Relaxed structures from a DFT study of Co on W's site at the coherent twin boundary on (112) in W (Im-3m)

They can include metastable forms and reference structures, such as a clean host or a free molecule. Learned potentials proposed many of the starting structures, and made any amorphous part.

A guest at one site (CoW167, net moment 2.5 μB), relaxed in r2SCAN with the slip held:
168
Lattice="0 -8.9631 0 8.2331 4.4815 0 0 0 36.4246" pbc="T T T"
Co 0.917 -6.722 1.211
W 3.654 -6.722 1.211
W 0.917 -2.241 1.211
W 3.663 -2.241 1.213
W 6.414 -2.241 1.212
W 6.403 2.241 1.208
W 0.006 -4.485 2.497
W 2.733 -4.501 2.491
W 5.497 -4.48 2.502
W 0.006 0.003 2.497
W 2.733 0.019 2.491
W 5.497 -0.002 2.502
W 1.834 -6.722 3.788
W 1.838 -2.241 3.796
W 4.572 -2.241 3.788
W 7.341 -2.241 3.773
W 4.578 2.241 3.794
W 7.325 2.241 3.796
W 0.925 -4.484 5.077
W 3.67 -4.481 5.081
W 6.413 -4.48 5.081
W 0.925 0.003 5.077
W 3.67 -0.001 5.081
W 6.413 -0.002 5.081
W 2.741 -6.722 6.381
W 2.744 -2.241 6.378
W 5.493 -2.241 6.371
W 8.231 -2.241 6.38
W 5.486 2.241 6.377
W 8.232 2.241 6.377
W 1.835 -4.48 7.641
W 4.577 -4.483 7.644
W 7.323 -4.482 7.644
W 1.835 -0.001 7.641
W 4.577 0.001 7.644
W 7.323 0.001 7.644
W 0.902 -6.722 9.015
W 3.645 -6.722 9.008
W 0.904 -2.241 9.015
W 3.647 -2.241 9.014
W 6.391 -2.241 9.012
W 6.393 2.241 9.012
W 1.837 -4.481 10.385
W 4.582 -4.481 10.384
W 7.325 -4.481 10.385
W 1.837 0 10.385
W 4.582 0 10.384
W 7.325 -0.001 10.385
W 2.744 -6.722 11.649
W 2.744 -2.241 11.65
W 5.488 -2.241 11.65
W 5.488 2.241 11.648
W 8.232 2.241 11.649
W 0 -6.722 11.651
W 0.926 -4.482 12.95
W 3.67 -4.482 12.951
W 6.415 -4.481 12.951
W 0.926 0 12.95
W 3.67 0 12.951
W 6.415 0 12.951
W 1.836 -6.722 14.239
W 1.836 -2.241 14.239
W 4.581 -2.241 14.238
W 7.325 -2.241 14.238
W 4.581 2.241 14.238
W 7.325 2.241 14.238
W 0.004 -4.482 15.536
W 2.748 -4.482 15.535
W 5.492 -4.482 15.535
W 0.004 0 15.536
W 2.748 0 15.535
W 5.492 0 15.535
W 0.916 -6.722 16.831
W 3.66 -6.722 16.831
W 0.916 -2.241 16.831
W 3.66 -2.241 16.832
W 6.405 -2.241 16.831
W 6.405 2.241 16.831
W 1.829 -4.482 18.127
W 4.574 -4.482 18.127
W 7.318 -4.482 18.127
W 1.829 0 18.127
W 4.574 0 18.127
W 7.318 0 18.127
W 2.743 -6.722 19.423
W 2.743 -2.241 19.423
W 5.487 -2.241 19.423
W 8.231 -2.241 19.423
W 5.487 2.241 19.423
W 8.231 2.241 19.423
W 0.911 -4.481 20.719
W 3.655 -4.481 20.719
W 6.399 -4.482 20.719
W 0.911 0 20.719
W 3.655 0 20.719
W 6.399 0 20.719
W 1.823 -6.722 22.016
W 1.823 -2.241 22.016
W 4.567 -2.241 22.016
W 7.311 -2.241 22.016
W 4.567 2.241 22.016
W 7.311 2.241 22.016
W 2.733 -4.482 23.304
W 5.478 -4.482 23.304
W 8.222 -4.481 23.304
W 2.733 0 23.304
W 5.478 0 23.304
W 8.222 0 23.304
W 0.915 -6.722 24.605
W 3.659 -6.722 24.605
W 0.915 -2.241 24.605
W 3.66 -2.241 24.605
W 6.404 -2.241 24.605
W 6.404 2.241 24.605
W 1.823 -4.482 25.87
W 4.569 -4.482 25.869
W 7.312 -4.481 25.87
W 1.823 0.001 25.87
W 4.569 0 25.869
W 7.312 0 25.87
W 0.013 -6.722 27.244
W 2.757 -6.722 27.241
W 0.012 -2.241 27.241
W 2.756 -2.241 27.242
W 5.501 -2.241 27.242
W 5.5 2.241 27.24
W 1.823 -4.481 28.613
W 4.567 -4.481 28.613
W 7.312 -4.483 28.611
W 1.823 -0.001 28.613
W 4.567 -0.001 28.613
W 7.312 0.001 28.611
W 0.914 -6.722 29.877
W 3.66 -6.722 29.878
W 0.915 -2.241 29.878
W 3.658 -2.241 29.877
W 6.404 -2.241 29.879
W 6.404 2.241 29.878
W 2.734 -4.482 31.178
W 5.478 -4.479 31.177
W 8.223 -4.481 31.178
W 2.734 0 31.178
W 5.478 -0.002 31.177
W 8.223 0 31.178
W 1.823 -6.722 32.465
W 1.823 -2.241 32.466
W 4.568 -2.241 32.466
W 7.313 -2.241 32.466
W 4.562 2.241 32.472
W 7.311 2.241 32.465
W 0.913 -4.483 33.763
W 3.657 -4.484 33.76
W 6.4 -4.483 33.76
W 0.913 0.002 33.763
W 3.657 0.002 33.76
W 6.4 0.001 33.76
W 0.002 -6.722 35.06
W 2.726 -6.722 35.076
W 2.743 -2.241 35.052
W 5.489 -2.241 35.056
W 5.498 2.241 35.061
W 8.231 2.241 35.054
W 1.828 -4.485 36.349
W 4.57 -4.484 36.344
W 1.828 0.004 36.349
W 4.57 0.002 36.344
W 7.336 -4.461 36.356
W 7.336 -0.02 36.356

A guest at one site (CoW167, net moment 2.4 μB), relaxed in r2SCAN with the slip held:
168
Lattice="0 -8.9631 0 8.2331 4.4815 0 0 0 36.4246" pbc="T T T"
W 0.914 -6.722 1.219
W 3.66 -6.722 1.221
W 0.915 -2.241 1.22
W 3.659 -2.241 1.22
W 6.405 -2.241 1.222
W 6.405 2.241 1.22
W 0.005 -4.481 2.517
W 2.748 -4.481 2.514
W 5.491 -4.481 2.515
W 0.005 -0.001 2.517
W 2.748 0 2.514
W 5.491 -0.001 2.515
W 1.836 -6.722 3.814
W 1.836 -2.241 3.814
W 4.581 -2.241 3.812
W 7.323 -2.241 3.808
W 4.579 2.241 3.818
W 7.323 2.241 3.811
W 0.924 -4.483 5.097
W 3.669 -4.482 5.101
W 6.417 -4.478 5.099
W 0.924 0.002 5.097
W 3.669 0.001 5.101
W 6.417 -0.003 5.099
W 0.01 -6.722 6.413
W 2.732 -6.722 6.406
W 0.002 -2.241 6.397
W 2.742 -2.241 6.396
W 5.492 -2.241 6.399
W 5.494 2.241 6.405
W 1.831 -4.498 7.671
W 4.577 -4.483 7.655
W 7.337 -4.469 7.672
W 1.831 0.017 7.671
W 4.577 0.002 7.655
W 7.337 -0.012 7.672
Co 0.894 -6.722 9.022
W 3.604 -6.722 9.022
W 0.903 -2.241 9.022
W 3.662 -2.241 9.022
W 6.394 -2.241 9.022
W 6.388 2.241 9.022
W 1.831 -4.498 10.373
W 4.577 -4.483 10.39
W 7.337 -4.469 10.373
W 1.831 0.017 10.373
W 4.577 0.002 10.39
W 7.337 -0.012 10.373
W 0.01 -6.722 11.632
W 2.732 -6.722 11.639
W 0.002 -2.241 11.648
W 2.742 -2.241 11.649
W 5.492 -2.241 11.646
W 5.494 2.241 11.64
W 0.924 -4.483 12.948
W 3.669 -4.482 12.944
W 6.417 -4.478 12.945
W 0.924 0.002 12.948
W 3.669 0.001 12.944
W 6.417 -0.003 12.945
W 1.836 -6.722 14.23
W 1.836 -2.241 14.231
W 4.581 -2.241 14.232
W 7.323 -2.241 14.237
W 4.579 2.241 14.227
W 7.323 2.241 14.233
W 0.005 -4.481 15.528
W 2.748 -4.481 15.53
W 5.491 -4.481 15.529
W 0.005 -0.001 15.528
W 2.748 0 15.53
W 5.491 -0.001 15.529
W 0.914 -6.722 16.825
W 3.66 -6.722 16.824
W 0.915 -2.241 16.824
W 3.659 -2.241 16.825
W 6.405 -2.241 16.823
W 6.405 2.241 16.824
W 1.828 -4.482 18.12
W 4.574 -4.481 18.12
W 7.317 -4.482 18.121
W 1.828 0 18.12
W 4.574 -0.001 18.12
W 7.317 0.001 18.121
W 2.742 -6.722 19.416
W 2.741 -2.241 19.416
W 5.486 -2.241 19.416
W 8.23 -2.241 19.416
W 5.486 2.241 19.417
W 8.231 2.241 19.416
W 0.91 -4.482 20.713
W 3.654 -4.482 20.713
W 6.399 -4.482 20.712
W 0.91 0 20.713
W 3.654 0 20.713
W 6.399 0 20.712
W 1.821 -6.722 22.01
W 1.822 -2.241 22.01
W 4.567 -2.241 22.009
W 7.311 -2.241 22.01
W 4.566 2.241 22.009
W 7.311 2.241 22.009
W 2.734 -4.481 23.297
W 5.478 -4.481 23.298
W 8.222 -4.482 23.298
W 2.734 0 23.297
W 5.478 0 23.298
W 8.222 0 23.298
W 0.917 -6.722 24.598
W 3.661 -6.722 24.598
W 0.916 -2.241 24.598
W 3.661 -2.241 24.599
W 6.405 -2.241 24.598
W 6.405 2.241 24.598
W 1.826 -4.481 25.863
W 4.57 -4.482 25.863
W 7.315 -4.481 25.863
W 1.826 0 25.863
W 4.57 0 25.863
W 7.315 0 25.863
W 0.018 -6.722 27.235
W 2.763 -6.722 27.235
W 0.018 -2.241 27.235
W 2.763 -2.241 27.235
W 5.507 -2.241 27.235
W 5.507 2.241 27.235
W 1.826 -4.481 28.606
W 4.57 -4.482 28.606
W 7.315 -4.481 28.606
W 1.826 0 28.606
W 4.57 0 28.606
W 7.315 0 28.606
W 0.917 -6.722 29.871
W 3.661 -6.722 29.871
W 0.916 -2.241 29.871
W 3.661 -2.241 29.871
W 6.405 -2.241 29.871
W 6.405 2.241 29.871
W 2.734 -4.481 31.172
W 5.478 -4.481 31.172
W 8.222 -4.482 31.172
W 2.734 0 31.172
W 5.478 0 31.172
W 8.222 0 31.172
W 1.821 -6.722 32.46
W 1.822 -2.241 32.459
W 4.567 -2.241 32.46
W 7.311 -2.241 32.459
W 4.566 2.241 32.46
W 7.311 2.241 32.46
W 0.91 -4.482 33.757
W 3.654 -4.482 33.757
W 6.399 -4.482 33.757
W 0.91 0 33.757
W 3.654 0 33.757
W 6.399 0 33.757
W 2.742 -6.722 35.053
W 2.741 -2.241 35.053
W 5.486 -2.241 35.053
W 8.23 -2.241 35.054
W 5.486 2.241 35.053
W 8.231 2.241 35.053
W 1.828 -4.482 36.349
W 4.574 -4.481 36.349
W 7.317 -4.482 36.348
W 1.828 0 36.349
W 4.574 -0.001 36.349
W 7.317 0.001 36.348

A guest at one site (CoW167, net moment 2.1 μB), relaxed in r2SCAN with the slip held:
168
Lattice="0 -8.9631 0 8.2331 4.4815 0 0 0 36.4246" pbc="T T T"
W 0.917 -6.722 1.223
W 3.661 -6.722 1.223
W 0.917 -2.241 1.223
W 3.661 -2.241 1.223
W 6.405 -2.243 1.223
W 6.405 2.243 1.223
W 0.002 -4.482 2.518
W 2.749 -4.482 2.521
W 5.494 -4.482 2.518
W 0.005 0 2.518
W 2.75 0 2.516
W 5.488 0 2.526
W 1.839 -6.724 3.816
W 1.839 -2.239 3.816
W 4.583 -2.238 3.817
W 7.326 -2.239 3.812
W 4.583 2.238 3.817
W 7.326 2.239 3.812
W 0.926 -4.482 5.101
W 3.675 -4.482 5.094
W 6.415 -4.482 5.103
W 0.925 0 5.094
W 3.647 0 5.124
W 6.42 0 5.109
W 0.013 -6.747 6.403
W 2.741 -6.736 6.41
W 0.013 -2.216 6.403
W 2.741 -2.227 6.41
W 5.49 -2.238 6.397
W 5.49 2.238 6.397
W 1.833 -4.482 7.64
Co 1.824 0 7.621
W 4.584 -4.482 7.663
W 7.345 -4.482 7.661
W 4.563 0 7.663
W 7.328 0 7.669
W 0.899 -6.741 9.013
W 3.644 -6.731 8.998
W 0.899 -2.222 9.013
W 3.644 -2.232 8.998
W 6.395 -2.246 9.023
W 6.395 2.246 9.023
W 1.839 0 10.299
W 1.835 -4.482 10.376
W 4.569 -4.482 10.387
W 7.32 -4.482 10.393
W 4.59 0 10.387
W 7.33 0 10.388
W 0.006 -6.726 11.636
W 2.743 -6.732 11.643
W 0.006 -2.237 11.636
W 2.743 -2.231 11.643
W 5.487 -2.241 11.65
W 5.487 2.241 11.65
W 0.928 -4.482 12.943
W 3.666 -4.482 12.944
W 6.413 -4.482 12.947
W 0.924 0 12.934
W 3.663 0 12.933
W 6.418 0 12.947
W 1.837 -6.724 14.228
W 1.837 -2.239 14.228
W 4.581 -2.24 14.232
W 7.326 -2.24 14.233
W 4.581 2.24 14.232
W 7.326 2.24 14.233
W 0.004 -4.482 15.529
W 2.748 -4.482 15.527
W 5.491 -4.482 15.53
W 0.005 0 15.526
W 2.747 0 15.527
W 5.49 0 15.527
W 0.916 -6.723 16.824
W 3.66 -6.723 16.824
W 0.916 -2.241 16.824
W 3.66 -2.24 16.824
W 6.406 -2.241 16.824
W 6.406 2.241 16.824
W 1.829 -4.482 18.121
W 4.573 -4.482 18.119
W 7.318 -4.482 18.119
W 1.829 0 18.119
W 4.574 0 18.12
W 7.318 0 18.12
W 2.743 -6.723 19.416
W 2.743 -2.24 19.416
W 5.487 -2.241 19.417
W 8.231 -2.241 19.416
W 5.487 2.241 19.417
W 8.231 2.241 19.416
W 0.911 -4.482 20.712
W 3.655 -4.482 20.713
W 6.399 -4.482 20.713
W 0.911 0 20.713
W 3.655 0 20.713
W 6.4 0 20.713
W 1.822 -6.722 22.01
W 1.822 -2.241 22.01
W 4.567 -2.241 22.01
W 7.311 -2.241 22.01
W 4.567 2.241 22.01
W 7.311 2.241 22.01
W 2.733 -4.482 23.298
W 5.478 -4.482 23.298
W 8.222 -4.482 23.298
W 2.733 0 23.298
W 5.478 0 23.298
W 8.222 0 23.298
W 0.916 -6.722 24.6
W 3.66 -6.723 24.599
W 0.916 -2.241 24.6
W 3.66 -2.241 24.599
W 6.404 -2.241 24.599
W 6.404 2.241 24.599
W 1.825 -4.482 25.865
W 4.569 -4.482 25.864
W 7.312 -4.482 25.864
W 1.824 0 25.865
W 4.569 0 25.865
W 7.313 0 25.865
W 0.013 -6.723 27.237
W 2.758 -6.722 27.236
W 0.013 -2.24 27.237
W 2.758 -2.241 27.236
W 5.502 -2.241 27.237
W 5.502 2.241 27.237
W 1.822 -4.482 28.609
W 4.567 -4.482 28.607
W 7.312 -4.482 28.607
W 1.823 0 28.608
W 4.567 0 28.608
W 7.311 0 28.608
W 0.915 -6.722 29.873
W 3.659 -6.722 29.873
W 0.915 -2.241 29.873
W 3.659 -2.241 29.873
W 6.403 -2.24 29.872
W 6.403 2.24 29.872
W 2.733 -4.482 31.174
W 5.478 -4.482 31.174
W 8.221 -4.482 31.174
W 2.733 0 31.174
W 5.477 0 31.174
W 8.221 0 31.174
W 1.822 -6.722 32.462
W 1.822 -2.241 32.462
W 4.566 -2.241 32.462
W 7.311 -2.241 32.462
W 4.566 2.241 32.462
W 7.311 2.241 32.462
W 0.911 -4.482 33.76
W 3.655 -4.482 33.76
W 6.399 -4.482 33.761
W 0.911 0 33.76
W 3.655 0 33.76
W 6.399 0 33.759
W 2.743 -6.723 35.056
W 2.743 -2.241 35.056
W 5.488 -2.241 35.056
W 8.231 -2.24 35.055
W 5.488 2.241 35.056
W 8.231 2.24 35.055
W 1.829 -4.482 36.352
W 4.572 -4.482 36.352
W 7.318 -4.482 36.351
W 1.829 0 36.353
W 4.575 0 36.352
W 7.317 0 36.352

A guest at one site (CoW167, net moment 2.3 μB), relaxed in r2SCAN with the slip held:
168
Lattice="0 -8.9631 0 8.2331 4.4815 0 0 0 36.4246" pbc="T T T"
W 0.917 -6.722 1.219
W 3.656 -6.722 1.225
W 0.916 -2.241 1.221
W 3.661 -2.241 1.22
W 6.405 -2.241 1.222
W 6.404 2.241 1.22
W 0.005 -4.484 2.515
W 2.75 -4.483 2.514
W 5.492 -4.482 2.513
W 0.005 0.002 2.515
W 2.75 0.002 2.514
W 5.492 0 2.513
W 1.823 -6.722 3.826
W 1.839 -2.241 3.806
W 4.584 -2.241 3.814
W 7.329 -2.241 3.815
W 4.591 2.241 3.818
W 7.325 2.241 3.809
W 0.925 -4.485 5.096
W 3.67 -4.485 5.093
W 6.432 -4.461 5.103
W 0.925 0.003 5.096
W 3.67 0.004 5.093
W 6.432 -0.021 5.103
Co 0.011 -6.722 6.383
W 2.738 -6.722 6.386
W 2.741 -2.241 6.393
W 5.497 -2.241 6.391
W 5.496 2.241 6.396
W 8.23 2.241 6.388
W 1.817 -4.501 7.632
W 4.586 -4.479 7.65
W 7.33 -4.464 7.65
W 1.817 0.02 7.632
W 4.586 -0.002 7.65
W 7.33 -0.017 7.65
W 0.904 -6.722 8.998
W 3.65 -6.722 9.014
W 0.899 -2.241 9.011
W 3.637 -2.241 9.01
W 6.392 -2.241 9.004
W 6.389 2.241 9.023
W 1.834 -4.489 10.375
W 4.577 -4.482 10.388
W 7.322 -4.486 10.378
W 1.834 0.007 10.375
W 4.577 0 10.388
W 7.322 0.004 10.378
W 2.741 -6.722 11.648
W 0.001 -2.241 11.645
W 2.74 -2.241 11.648
W 5.488 -2.241 11.647
W 8.227 -2.241 11.636
W 5.486 2.241 11.653
W 0.923 -4.482 12.946
W 3.667 -4.48 12.946
W 6.414 -4.481 12.947
W 0.923 0.001 12.946
W 3.667 -0.001 12.946
W 6.414 0 12.947
W 1.834 -6.722 14.233
W 1.835 -2.241 14.234
W 4.58 -2.241 14.234
W 7.324 -2.241 14.235
W 4.58 2.241 14.237
W 7.325 2.241 14.235
W 0.004 -4.482 15.531
W 2.748 -4.481 15.532
W 5.492 -4.481 15.531
W 0.004 0 15.531
W 2.748 -0.001 15.532
W 5.492 0 15.531
W 0.916 -6.722 16.827
W 3.66 -6.722 16.827
W 0.916 -2.241 16.827
W 3.661 -2.241 16.827
W 6.404 -2.241 16.827
W 6.405 2.241 16.828
W 1.83 -4.482 18.123
W 4.574 -4.482 18.124
W 7.318 -4.481 18.123
W 1.83 0 18.123
W 4.574 0 18.124
W 7.318 0 18.123
W -0.001 -6.722 19.419
W 2.743 -6.722 19.419
W -0.001 -2.241 19.419
W 2.743 -2.241 19.419
W 5.488 -2.241 19.419
W 5.488 2.241 19.419
W 0.912 -4.481 20.715
W 3.656 -4.482 20.715
W 6.401 -4.481 20.715
W 0.912 0 20.715
W 3.656 0 20.715
W 6.401 0 20.715
W 1.824 -6.722 22.012
W 1.824 -2.241 22.012
W 4.568 -2.241 22.012
W 7.313 -2.241 22.012
W 4.568 2.241 22.012
W 7.313 2.241 22.012
W 2.735 -4.481 23.3
W 5.48 -4.481 23.3
W 8.224 -4.482 23.3
W 2.735 0 23.3
W 5.48 0 23.3
W 8.224 0 23.3
W 0.917 -6.722 24.601
W 3.661 -6.722 24.601
W 0.917 -2.241 24.601
W 3.661 -2.241 24.601
W 6.405 -2.241 24.601
W 6.406 2.241 24.601
W 1.826 -4.481 25.866
W 4.57 -4.482 25.866
W 7.314 -4.481 25.866
W 1.826 0 25.866
W 4.57 0 25.866
W 7.314 0 25.866
W 0.014 -6.722 27.237
W 2.758 -6.722 27.237
W 0.014 -2.241 27.238
W 2.758 -2.241 27.237
W 5.503 -2.241 27.238
W 5.503 2.241 27.237
W 1.822 -4.482 28.608
W 4.567 -4.482 28.607
W 7.311 -4.482 28.609
W 1.822 0 28.608
W 4.567 0 28.607
W 7.311 0 28.609
W 0.914 -6.722 29.873
W 3.658 -6.722 29.873
W 0.914 -2.241 29.873
W 3.659 -2.241 29.873
W 6.403 -2.241 29.872
W 6.402 2.241 29.873
W 2.732 -4.482 31.173
W 5.477 -4.482 31.173
W 8.221 -4.482 31.173
W 2.732 0 31.173
W 5.477 0.001 31.173
W 8.221 0 31.173
W 1.821 -6.722 32.462
W 1.821 -2.241 32.462
W 4.566 -2.241 32.462
W 7.31 -2.241 32.462
W 4.565 2.241 32.461
W 7.31 2.241 32.462
W 0.91 -4.482 33.759
W 3.655 -4.481 33.759
W 6.398 -4.482 33.758
W 0.91 0 33.759
W 3.655 -0.001 33.759
W 6.398 0.001 33.758
W 2.743 -6.722 35.056
W 2.741 -2.241 35.055
W 5.487 -2.241 35.056
W 8.229 -2.241 35.055
W 5.487 2.241 35.055
W 8.231 2.241 35.055
W 1.83 -4.481 36.349
W 4.574 -4.479 36.349
W 1.83 0 36.349
W 4.574 -0.002 36.349
W 7.319 -4.482 36.35
W 7.319 0 36.35

A guest at one site (CoW167, net moment 2.5 μB), relaxed in r2SCAN with the slip held:
168
Lattice="0 -8.9631 0 8.2331 4.4815 0 0 0 36.4246" pbc="T T T"
W 0.918 -6.725 1.202
W 3.644 -6.742 1.195
W 0.918 -2.238 1.202
W 3.644 -2.221 1.195
W 6.41 -2.243 1.207
W 6.41 2.243 1.207
W 0.004 -4.482 2.5
W 2.749 -4.482 2.499
W 5.484 -4.482 2.492
W 0.02 0 2.476
W 2.743 0 2.493
W 5.491 0 2.496
W 1.836 -6.725 3.791
W 1.836 -2.238 3.791
W 4.58 -2.241 3.794
W 7.324 -2.243 3.793
W 4.58 2.241 3.794
W 7.324 2.243 3.793
W 0.926 -4.482 5.077
W 3.671 -4.482 5.079
W 6.419 -4.482 5.073
W 0.924 0 5.079
W 3.67 0 5.078
W 6.413 0 5.078
W 2.742 -6.723 6.378
W 2.742 -2.24 6.378
W 5.488 -2.238 6.381
W 8.232 -2.24 6.379
W 5.488 2.238 6.381
W 8.232 2.24 6.379
W 1.837 -4.482 7.643
W 4.579 -4.482 7.643
W 7.323 -4.482 7.643
W 1.835 0 7.641
W 4.579 0 7.643
W 7.327 0 7.643
W 0.903 -6.723 9.014
W 3.648 -6.722 9.016
W 0.903 -2.24 9.014
W 3.648 -2.241 9.016
W 6.391 -2.24 9.013
W 6.391 2.24 9.013
W 1.837 -4.482 10.386
W 4.582 -4.482 10.386
W 7.326 -4.482 10.386
W 1.838 0 10.385
W 4.582 0 10.386
W 7.326 0 10.385
W 0 -6.723 11.65
W 2.745 -6.722 11.651
W 0 -2.241 11.65
W 2.745 -2.241 11.651
W 5.489 -2.241 11.651
W 5.489 2.241 11.651
W 0.926 -4.482 12.952
W 3.671 -4.482 12.952
W 6.415 -4.482 12.952
W 0.927 0 12.952
W 3.671 0 12.952
W 6.415 0 12.952
W 1.837 -6.722 14.24
W 1.837 -2.241 14.24
W 4.581 -2.241 14.24
W 7.326 -2.241 14.24
W 4.581 2.241 14.24
W 7.326 2.241 14.24
W 0.004 -4.482 15.537
W 2.749 -4.482 15.537
W 5.493 -4.482 15.537
W 0.004 0 15.537
W 2.749 0 15.536
W 5.493 0 15.537
W 0.916 -6.722 16.833
W 3.661 -6.722 16.833
W 0.916 -2.241 16.833
W 3.661 -2.241 16.833
W 6.405 -2.241 16.833
W 6.405 2.241 16.833
W 1.83 -4.482 18.128
W 4.574 -4.482 18.128
W 7.318 -4.482 18.129
W 1.83 0 18.128
W 4.574 0 18.128
W 7.318 0 18.129
W 2.743 -6.722 19.424
W 2.743 -2.241 19.424
W 5.487 -2.241 19.424
W 8.231 -2.241 19.424
W 5.487 2.241 19.424
W 8.231 2.241 19.424
W 0.91 -4.482 20.72
W 3.655 -4.482 20.72
W 6.399 -4.482 20.72
W 0.911 0 20.721
W 3.655 0 20.72
W 6.399 0 20.72
W 1.822 -6.722 22.017
W 1.822 -2.241 22.017
W 4.566 -2.241 22.017
W 7.311 -2.241 22.017
W 4.566 2.241 22.017
W 7.311 2.241 22.017
W 2.733 -4.482 23.305
W 5.477 -4.482 23.305
W 8.221 -4.482 23.305
W 2.733 0 23.305
W 5.477 0 23.305
W 8.222 0 23.305
W 0.914 -6.722 24.606
W 3.659 -6.723 24.607
W 0.914 -2.241 24.606
W 3.659 -2.241 24.607
W 6.403 -2.24 24.606
W 6.403 2.24 24.606
W 1.823 -4.482 25.871
W 4.567 -4.482 25.872
W 7.311 -4.482 25.871
W 1.821 0 25.872
W 4.566 0 25.871
W 7.31 0 25.871
W 0.011 -6.722 27.241
W 2.756 -6.723 27.243
W 0.011 -2.241 27.241
W 2.756 -2.24 27.243
W 5.501 -2.241 27.243
W 5.501 2.241 27.243
W 1.822 -4.482 28.614
W 4.565 -4.482 28.614
W 7.313 -4.482 28.614
W 1.824 0 28.616
W 4.569 0 28.614
W 7.313 0 28.614
W 0.917 -6.723 29.879
W 3.661 -6.722 29.878
W 0.917 -2.24 29.879
W 3.661 -2.241 29.878
W 6.404 -2.243 29.876
W 6.404 2.243 29.876
W 2.733 -4.482 31.18
W 5.479 -4.482 31.179
W 8.222 -4.482 31.179
W 2.735 0 31.178
W 5.473 0 31.184
W 8.221 0 31.178
W 1.824 -6.725 32.466
W 1.824 -2.238 32.466
W 4.568 -2.239 32.464
W 7.312 -2.24 32.463
W 4.568 2.239 32.464
W 7.312 2.24 32.463
W 0.911 -4.482 33.758
W 3.655 -4.482 33.757
W 6.402 -4.482 33.761
W 0.916 0 33.764
W 3.639 0 33.781
W 6.409 0 33.765
W 5.483 -2.239 35.05
W 5.483 2.239 35.05
W 0.015 -6.742 35.061
W 2.741 -6.725 35.055
W 0.015 -2.221 35.061
W 2.741 -2.238 35.055
W 1.83 -4.482 36.341
W 4.576 -4.482 36.343
W 7.326 -4.482 36.341
Co 1.83 0 36.341
W 4.567 0 36.341
W 7.316 0 36.339
